Relaxed structures from a DFT study of cyclo[C(CH2CH3)(SiH3)CHCHCHCH] adsorbed on Si-terminated NiSi2(111)

They can include metastable forms and reference structures, such as a clean host or a free molecule. Learned potentials proposed many of the starting structures, and made any amorphous part.

A slab (C7H12Ni36Si73), relaxed in rev-vdW-DF2 with the first 54 atoms held:
128
Lattice="11.5344 0 0 -5.7672 9.9891 0 0 0 30" pbc="T T F"
Si 0 2.22 6
Si 3.845 2.22 6
Si 7.69 2.22 6
Si -1.922 5.55 6
Si 1.922 5.55 6
Si 5.767 5.55 6
Si -3.845 8.879 6
Si 0 8.879 6
Si 3.845 8.879 6
Ni 1.922 1.11 6.785
Ni 5.767 1.11 6.785
Ni 9.612 1.11 6.785
Ni 0 4.44 6.785
Ni 3.845 4.44 6.785
Ni 7.69 4.44 6.785
Ni -1.922 7.769 6.785
Ni 1.922 7.769 6.785
Ni 5.767 7.769 6.785
Si 0 0 7.57
Si 3.845 0 7.57
Si 7.69 0 7.57
Si -1.922 3.33 7.57
Si 1.922 3.33 7.57
Si 5.767 3.33 7.57
Si -3.845 6.659 7.57
Si 0 6.659 7.57
Si 3.845 6.659 7.57
Si 1.922 1.11 9.139
Si 5.767 1.11 9.139
Si 9.612 1.11 9.139
Si 0 4.44 9.139
Si 3.845 4.44 9.139
Si 7.69 4.44 9.139
Si -1.922 7.769 9.139
Si 1.922 7.769 9.139
Si 5.767 7.769 9.139
Ni 0 0 9.924
Ni 3.845 0 9.924
Ni 7.69 0 9.924
Ni -1.922 3.33 9.924
Ni 1.922 3.33 9.924
Ni 5.767 3.33 9.924
Ni -3.845 6.659 9.924
Ni 0 6.659 9.924
Ni 3.845 6.659 9.924
Si 0 2.22 10.709
Si 3.845 2.22 10.709
Si 7.69 2.22 10.709
Si -1.922 5.55 10.709
Si 1.922 5.55 10.709
Si 5.767 5.55 10.709
Si -3.845 8.879 10.709
Si 0 8.879 10.709
Si 3.845 8.879 10.709
Si -1.892 3.311 12.27
Si 1.948 3.328 12.268
Si 5.792 3.322 12.274
Si -3.81 6.641 12.281
Si 0.048 6.622 12.271
Si 3.883 6.644 12.281
Si -5.735 9.971 12.282
Si -1.895 9.966 12.277
Si 1.958 9.958 12.276
Ni 0.03 2.214 13.05
Ni 3.855 2.22 13.036
Ni 0.04 8.823 13.041
Ni 7.726 2.2 13.052
Ni -1.876 5.521 13.054
Ni 1.98 5.534 13.107
Ni 5.802 5.529 13.067
Ni -3.81 8.861 13.065
Ni 3.877 8.86 13.068
Si 5.785 1.078 13.706
Si 1.946 1.098 13.844
Si 9.654 1.09 13.838
Si 7.732 4.421 13.84
Si 0.049 4.424 13.874
Si 3.903 4.414 13.914
Si -1.886 7.734 13.852
Si 5.801 7.746 13.868
Si 1.968 7.754 13.903
Si 0.04 2.203 15.431
Si 3.864 2.205 15.438
Si 7.707 2.167 15.432
Si -1.855 5.498 15.438
Si 0.056 8.802 15.444
Si 2.029 5.534 15.503
Si 5.838 5.522 15.476
Si -3.781 8.847 15.45
Si 3.908 8.854 15.479
Ni 5.723 1.02 15.911
Ni 1.941 1.091 16.148
Ni 9.647 1.094 16.13
Ni 7.756 4.39 16.128
Ni 0.09 4.421 16.186
Ni 3.968 4.389 16.249
Ni -1.873 7.698 16.16
Ni 5.835 7.746 16.173
Ni 1.999 7.777 16.233
Si -1.866 3.298 16.885
Si 2.01 3.293 16.904
Si -3.789 6.598 16.894
Si 0.068 6.649 16.904
Si 3.922 6.63 16.945
Si -5.73 9.977 16.873
Si -1.884 9.955 16.854
Si 7.636 0.108 16.968
Si 5.929 3.112 16.976
C 6.943 0.77 18.713
C 6.437 2.273 18.71
H 3.767 9.783 18.766
H 6.084 0.087 18.851
H 5.487 2.333 19.28
C 7.534 2.989 19.44
H 7.595 4.076 19.495
H 2.804 8.632 19.695
C 3.282 9.626 19.748
C 7.951 0.704 19.908
C 8.385 2.137 20.043
H 9.244 2.443 20.644
H 5.102 8.825 20.609
H 10.685 0.583 20.847
C 4.37 9.618 20.821
Si 6.906 0.326 21.478
H 5.679 1.174 21.459
H 0.745 8.871 21.459
H 3.963 9.435 21.827
H 7.663 0.612 22.733

A slab (C7H12Ni36Si73), relaxed in rev-vdW-DF2 with the first 54 atoms held:
128
Lattice="11.5344 0 0 -5.7672 9.9891 0 0 0 30" pbc="T T F"
Si 0 2.22 6
Si 3.845 2.22 6
Si 7.69 2.22 6
Si -1.922 5.55 6
Si 1.922 5.55 6
Si 5.767 5.55 6
Si -3.845 8.879 6
Si 0 8.879 6
Si 3.845 8.879 6
Ni 1.922 1.11 6.785
Ni 5.767 1.11 6.785
Ni 9.612 1.11 6.785
Ni 0 4.44 6.785
Ni 3.845 4.44 6.785
Ni 7.69 4.44 6.785
Ni -1.922 7.769 6.785
Ni 1.922 7.769 6.785
Ni 5.767 7.769 6.785
Si 0 0 7.57
Si 3.845 0 7.57
Si 7.69 0 7.57
Si -1.922 3.33 7.57
Si 1.922 3.33 7.57
Si 5.767 3.33 7.57
Si -3.845 6.659 7.57
Si 0 6.659 7.57
Si 3.845 6.659 7.57
Si 1.922 1.11 9.139
Si 5.767 1.11 9.139
Si 9.612 1.11 9.139
Si 0 4.44 9.139
Si 3.845 4.44 9.139
Si 7.69 4.44 9.139
Si -1.922 7.769 9.139
Si 1.922 7.769 9.139
Si 5.767 7.769 9.139
Ni 0 0 9.924
Ni 3.845 0 9.924
Ni 7.69 0 9.924
Ni -1.922 3.33 9.924
Ni 1.922 3.33 9.924
Ni 5.767 3.33 9.924
Ni -3.845 6.659 9.924
Ni 0 6.659 9.924
Ni 3.845 6.659 9.924
Si 0 2.22 10.709
Si 3.845 2.22 10.709
Si 7.69 2.22 10.709
Si -1.922 5.55 10.709
Si 1.922 5.55 10.709
Si 5.767 5.55 10.709
Si -3.845 8.879 10.709
Si 0 8.879 10.709
Si 3.845 8.879 10.709
Si -1.894 3.307 12.277
Si 1.959 3.299 12.276
Si 5.8 3.312 12.281
Si 3.875 6.64 12.27
Si -3.82 6.657 12.269
Si 0.025 6.65 12.275
Si -5.719 9.953 12.271
Si -1.884 9.975 12.28
Si 1.957 9.972 12.28
Ni 0.04 2.165 13.041
Ni -1.912 5.548 13.037
Ni 3.878 2.202 13.067
Ni 7.726 2.202 13.064
Ni 1.959 5.529 13.054
Ni 5.796 5.543 13.051
Ni -3.789 8.866 13.107
Ni 0.035 8.859 13.064
Ni 3.892 8.852 13.053
Si 0.018 4.407 13.712
Si 3.886 4.419 13.845
Si 7.713 4.428 13.846
Si 1.965 7.751 13.835
Si 1.968 1.099 13.906
Si 5.801 1.087 13.866
Si 9.65 1.076 13.852
Si -1.865 7.745 13.909
Si 5.815 7.754 13.873
Si 0.06 2.147 15.448
Si 7.754 2.188 15.45
Si -1.903 5.532 15.438
Si 1.942 5.494 15.436
Si 5.807 5.532 15.434
Si 3.914 8.831 15.435
Si 3.909 2.197 15.478
Si -3.741 8.868 15.501
Si 0.073 8.851 15.471
Ni -0.041 4.351 15.92
Ni 3.881 4.422 16.141
Ni 1.991 7.721 16.12
Ni 9.663 1.041 16.159
Ni 2.001 1.125 16.238
Ni 5.838 1.087 16.169
Ni 7.707 4.42 16.151
Ni -1.803 7.721 16.241
Ni 5.857 7.752 16.185
Si -1.883 3.296 16.857
Si 5.802 3.315 16.878
Si -3.757 6.624 16.904
Si 3.901 6.63 16.883
Si 1.979 9.928 16.89
Si -5.7 9.98 16.902
Si -1.841 9.959 16.929
Si 1.87 3.451 17.002
Si 0.156 6.452 16.965
C 1.164 4.14 18.743
C 0.67 5.649 18.706
H 3.778 3.144 18.936
H 0.295 3.47 18.877
H -0.271 5.728 19.29
C 1.78 6.378 19.406
H 1.859 7.466 19.419
H 2.029 1.313 19.491
C 3.276 3.062 19.919
H 3.693 0.93 19.966
C 2.144 4.104 19.963
C 2.608 5.532 20.045
C 2.852 1.613 20.158
H 3.479 5.829 20.634
H 4.041 3.345 20.664
H 2.522 1.448 21.195
H 0.302 2.593 21.519
Si 1.073 3.873 21.551
H 0.106 5.004 21.647
H 1.96 3.881 22.754

A slab (C7H12Ni36Si73), relaxed in rev-vdW-DF2 with the first 54 atoms held:
128
Lattice="11.5344 0 0 -5.7672 9.9891 0 0 0 30" pbc="T T F"
Si 0 2.22 6
Si 3.845 2.22 6
Si 7.69 2.22 6
Si -1.922 5.55 6
Si 1.922 5.55 6
Si 5.767 5.55 6
Si -3.845 8.879 6
Si 0 8.879 6
Si 3.845 8.879 6
Ni 1.922 1.11 6.785
Ni 5.767 1.11 6.785
Ni 9.612 1.11 6.785
Ni 0 4.44 6.785
Ni 3.845 4.44 6.785
Ni 7.69 4.44 6.785
Ni -1.922 7.769 6.785
Ni 1.922 7.769 6.785
Ni 5.767 7.769 6.785
Si 0 0 7.57
Si 3.845 0 7.57
Si 7.69 0 7.57
Si -1.922 3.33 7.57
Si 1.922 3.33 7.57
Si 5.767 3.33 7.57
Si -3.845 6.659 7.57
Si 0 6.659 7.57
Si 3.845 6.659 7.57
Si 1.922 1.11 9.139
Si 5.767 1.11 9.139
Si 9.612 1.11 9.139
Si 0 4.44 9.139
Si 3.845 4.44 9.139
Si 7.69 4.44 9.139
Si -1.922 7.769 9.139
Si 1.922 7.769 9.139
Si 5.767 7.769 9.139
Ni 0 0 9.924
Ni 3.845 0 9.924
Ni 7.69 0 9.924
Ni -1.922 3.33 9.924
Ni 1.922 3.33 9.924
Ni 5.767 3.33 9.924
Ni -3.845 6.659 9.924
Ni 0 6.659 9.924
Ni 3.845 6.659 9.924
Si 0 2.22 10.709
Si 3.845 2.22 10.709
Si 7.69 2.22 10.709
Si -1.922 5.55 10.709
Si 1.922 5.55 10.709
Si 5.767 5.55 10.709
Si -3.845 8.879 10.709
Si 0 8.879 10.709
Si 3.845 8.879 10.709
Si 0.028 -0.001 12.267
Si -1.875 3.294 12.27
Si 1.965 3.316 12.28
Si 5.802 3.311 12.281
Si -3.818 6.636 12.277
Si 0.035 6.631 12.277
Si 3.879 6.642 12.28
Si -1.897 9.981 12.275
Si 1.955 9.971 12.271
Ni -1.885 5.494 13.038
Ni -3.837 8.878 13.034
Ni 0.061 2.207 13.098
Ni 3.882 2.198 13.068
Ni 7.735 2.192 13.059
Ni 1.957 5.532 13.065
Ni 5.801 5.531 13.063
Ni 0.037 8.864 13.054
Ni 3.882 8.873 13.054
Si -1.904 7.74 13.713
Si 5.808 1.093 13.848
Si 1.966 7.752 13.832
Si 1.982 1.083 13.911
Si 9.666 1.098 13.861
Si 0.046 4.428 13.897
Si 3.881 4.415 13.868
Si 7.725 4.407 13.857
Si 5.798 7.754 13.858
Si 7.755 2.17 15.442
Si -1.873 5.472 15.437
Si 0.018 8.833 15.434
Si -3.823 8.86 15.438
Si 3.894 8.864 15.435
Si 0.111 2.211 15.489
Si 3.918 2.18 15.485
Si 1.991 5.528 15.473
Si 5.825 5.516 15.452
Ni -1.965 7.678 15.919
Ni 5.832 1.058 16.142
Ni 1.971 7.757 16.119
Ni 2.044 1.054 16.24
Ni 9.711 1.101 16.167
Ni 3.912 4.411 16.171
Ni 7.734 4.373 16.168
Ni 0.077 4.455 16.226
Ni 5.79 7.742 16.169
Si -1.853 3.324 16.898
Si 1.993 3.306 16.928
Si 5.82 3.268 16.898
Si -3.791 6.63 16.868
Si 3.87 6.64 16.892
Si -0.042 6.773 16.927
Si -5.688 9.953 16.887
Si 2.002 9.965 16.877
Si -1.752 9.735 17.042
C -0.473 7.519 18.693
C -1.005 9.005 18.787
H -0.158 9.696 18.939
H -3.743 9.71 19.035
H 3.686 1.694 19.238
H 0.497 7.454 19.229
H -1.56 5.636 19.394
C -1.523 6.728 19.411
H 2.044 2.04 19.812
C 2.938 1.426 20.004
C -1.976 8.974 20.013
C -3.177 9.931 19.962
C -2.362 7.523 20.094
H -3.191 7.176 20.717
H -3.862 9.688 20.794
H 3.347 1.726 20.98
H 5.489 0.642 21.574
Si -0.919 9.281 21.594
H 0.156 8.249 21.656
H -1.786 9.167 22.807

A slab (C7H12Ni36Si73), relaxed in rev-vdW-DF2 with the first 54 atoms held:
128
Lattice="11.5344 0 0 -5.7672 9.9891 0 0 0 30" pbc="T T F"
Si 0 2.22 6
Si 3.845 2.22 6
Si 7.69 2.22 6
Si -1.922 5.55 6
Si 1.922 5.55 6
Si 5.767 5.55 6
Si -3.845 8.879 6
Si 0 8.879 6
Si 3.845 8.879 6
Ni 1.922 1.11 6.785
Ni 5.767 1.11 6.785
Ni 9.612 1.11 6.785
Ni 0 4.44 6.785
Ni 3.845 4.44 6.785
Ni 7.69 4.44 6.785
Ni -1.922 7.769 6.785
Ni 1.922 7.769 6.785
Ni 5.767 7.769 6.785
Si 0 0 7.57
Si 3.845 0 7.57
Si 7.69 0 7.57
Si -1.922 3.33 7.57
Si 1.922 3.33 7.57
Si 5.767 3.33 7.57
Si -3.845 6.659 7.57
Si 0 6.659 7.57
Si 3.845 6.659 7.57
Si 1.922 1.11 9.139
Si 5.767 1.11 9.139
Si 9.612 1.11 9.139
Si 0 4.44 9.139
Si 3.845 4.44 9.139
Si 7.69 4.44 9.139
Si -1.922 7.769 9.139
Si 1.922 7.769 9.139
Si 5.767 7.769 9.139
Ni 0 0 9.924
Ni 3.845 0 9.924
Ni 7.69 0 9.924
Ni -1.922 3.33 9.924
Ni 1.922 3.33 9.924
Ni 5.767 3.33 9.924
Ni -3.845 6.659 9.924
Ni 0 6.659 9.924
Ni 3.845 6.659 9.924
Si 0 2.22 10.709
Si 3.845 2.22 10.709
Si 7.69 2.22 10.709
Si -1.922 5.55 10.709
Si 1.922 5.55 10.709
Si 5.767 5.55 10.709
Si -3.845 8.879 10.709
Si 0 8.879 10.709
Si 3.845 8.879 10.709
Si -1.897 3.317 12.276
Si 1.963 3.308 12.277
Si 5.788 3.317 12.277
Si -3.813 6.648 12.282
Si 0.034 6.641 12.277
Si 3.906 6.619 12.272
Si -5.726 9.962 12.277
Si -1.896 9.977 12.287
Si 1.95 9.968 12.273
Ni 7.704 2.213 13.034
Ni -1.897 5.531 13.048
Ni 1.982 5.528 13.037
Ni 3.888 8.829 13.025
Ni 0.029 8.862 13.049
Ni 0.048 2.195 13.058
Ni 3.866 2.207 13.086
Ni 5.832 5.517 13.111
Ni -3.816 8.871 13.086
Si 9.632 1.079 13.727
Si 0.043 4.431 13.786
Si 1.956 7.744 13.824
Si 1.968 1.089 13.906
Si 5.8 1.098 13.851
Si 3.893 4.42 13.885
Si 7.759 4.4 13.942
Si -1.891 7.744 13.857
Si 5.81 7.742 13.882
Si 0.039 2.181 15.415
Si 7.723 2.2 15.447
Si 2.003 5.532 15.422
Si 3.877 8.793 15.401
Si 0.06 8.857 15.417
Si 3.872 2.201 15.503
Si -1.867 5.514 15.458
Si 5.881 5.492 15.511
Si -3.796 8.864 15.497
Ni 9.597 1.03 15.947
Ni 0.069 4.424 16.042
Ni 5.802 1.089 16.149
Ni 1.967 7.733 16.134
Ni 3.918 4.418 16.196
Ni -1.873 7.745 16.154
Ni 5.832 7.733 16.198
Ni 1.943 1.101 16.256
Ni 7.842 4.357 16.295
Si 11.447 0.001 16.846
Si 0.056 6.623 16.821
Si 5.852 3.295 16.947
Si 1.922 3.379 16.946
Si -3.768 6.612 16.949
Si 3.889 6.643 16.906
Si -1.831 9.94 16.881
Si 1.982 9.964 16.87
Si -1.62 3.086 17.083
C 1.477 1.311 18.364
C 0.003 0.906 18.524
C -0.786 2.24 18.75
C 1.6 2.787 18.754
H -0.64 4.936 18.801
H 2.17 0.637 18.88
H 1.773 5.534 19.182
H 2.511 2.996 19.342
H 11.379 0.222 19.375
H 9.86 2.045 19.376
C 0.274 3.103 19.502
C -0.118 4.577 19.708
C 1.046 5.518 20.011
H 0.688 6.549 20.149
H -0.874 4.643 20.514
H 1.587 5.226 20.923
H 1.23 1.07 21.261
Si 0.465 2.353 21.269
H -0.899 2.111 21.832
H 1.191 3.308 22.159

A slab (C7H12Ni36Si73), relaxed in rev-vdW-DF2 with the first 54 atoms held:
128
Lattice="11.5344 0 0 -5.7672 9.9891 0 0 0 30" pbc="T T F"
Si 0 2.22 6
Si 3.845 2.22 6
Si 7.69 2.22 6
Si -1.922 5.55 6
Si 1.922 5.55 6
Si 5.767 5.55 6
Si -3.845 8.879 6
Si 0 8.879 6
Si 3.845 8.879 6
Ni 1.922 1.11 6.785
Ni 5.767 1.11 6.785
Ni 9.612 1.11 6.785
Ni 0 4.44 6.785
Ni 3.845 4.44 6.785
Ni 7.69 4.44 6.785
Ni -1.922 7.769 6.785
Ni 1.922 7.769 6.785
Ni 5.767 7.769 6.785
Si 0 0 7.57
Si 3.845 0 7.57
Si 7.69 0 7.57
Si -1.922 3.33 7.57
Si 1.922 3.33 7.57
Si 5.767 3.33 7.57
Si -3.845 6.659 7.57
Si 0 6.659 7.57
Si 3.845 6.659 7.57
Si 1.922 1.11 9.139
Si 5.767 1.11 9.139
Si 9.612 1.11 9.139
Si 0 4.44 9.139
Si 3.845 4.44 9.139
Si 7.69 4.44 9.139
Si -1.922 7.769 9.139
Si 1.922 7.769 9.139
Si 5.767 7.769 9.139
Ni 0 0 9.924
Ni 3.845 0 9.924
Ni 7.69 0 9.924
Ni -1.922 3.33 9.924
Ni 1.922 3.33 9.924
Ni 5.767 3.33 9.924
Ni -3.845 6.659 9.924
Ni 0 6.659 9.924
Ni 3.845 6.659 9.924
Si 0 2.22 10.709
Si 3.845 2.22 10.709
Si 7.69 2.22 10.709
Si -1.922 5.55 10.709
Si 1.922 5.55 10.709
Si 5.767 5.55 10.709
Si -3.845 8.879 10.709
Si 0 8.879 10.709
Si 3.845 8.879 10.709
Si 0.028 0 12.268
Si -1.875 3.295 12.27
Si 1.965 3.317 12.28
Si 5.803 3.312 12.281
Si -3.818 6.637 12.277
Si 0.035 6.631 12.277
Si 3.879 6.643 12.28
Si -1.897 9.981 12.275
Si 1.955 9.972 12.272
Ni -1.884 5.495 13.038
Ni -3.837 8.879 13.034
Ni 0.062 2.209 13.098
Ni 3.882 2.199 13.068
Ni 7.735 2.193 13.059
Ni 1.957 5.534 13.065
Ni 5.802 5.532 13.063
Ni 0.038 8.865 13.055
Ni 3.882 8.873 13.054
Si -1.904 7.741 13.715
Si 5.809 1.094 13.848
Si 1.966 7.753 13.832
Si 1.982 1.085 13.911
Si 9.666 1.099 13.861
Si 0.046 4.43 13.898
Si 3.881 4.417 13.868
Si 7.725 4.409 13.857
Si 5.798 7.755 13.858
Si 7.756 2.172 15.441
Si -1.873 5.476 15.438
Si 0.019 8.835 15.434
Si -3.824 8.862 15.438
Si 3.894 8.866 15.435
Si 0.111 2.213 15.49
Si 3.919 2.182 15.485
Si 1.991 5.53 15.473
Si 5.825 5.518 15.452
Ni -1.965 7.682 15.922
Ni 5.833 1.061 16.141
Ni 1.971 7.758 16.12
Ni 2.043 1.057 16.239
Ni 9.712 1.104 16.168
Ni 3.913 4.413 16.171
Ni 7.734 4.375 16.168
Ni 0.077 4.458 16.228
Ni 5.79 7.744 16.17
Si -1.853 3.326 16.898
Si 1.994 3.308 16.927
Si 5.821 3.27 16.897
Si -3.791 6.632 16.868
Si 3.87 6.642 16.892
Si -0.042 6.776 16.931
Si -5.687 9.955 16.888
Si 2.003 9.967 16.877
Si -1.751 9.74 17.042
C -0.472 7.527 18.697
C -0.999 9.016 18.787
H -0.149 9.705 18.932
H -3.735 9.733 19.044
H 3.703 1.712 19.232
H 0.498 7.462 19.233
H -1.568 5.652 19.405
C -1.525 6.743 19.419
H 2.066 2.066 19.818
C 2.958 1.449 20.004
C -1.966 8.993 20.017
C -3.164 9.954 19.968
C -2.358 7.544 20.103
H -3.188 7.202 20.727
H -3.845 9.717 20.804
H 3.376 1.748 20.977
H 5.523 0.657 21.555
Si -0.903 9.305 21.594
H 0.159 8.26 21.669
H -1.77 9.22 22.809
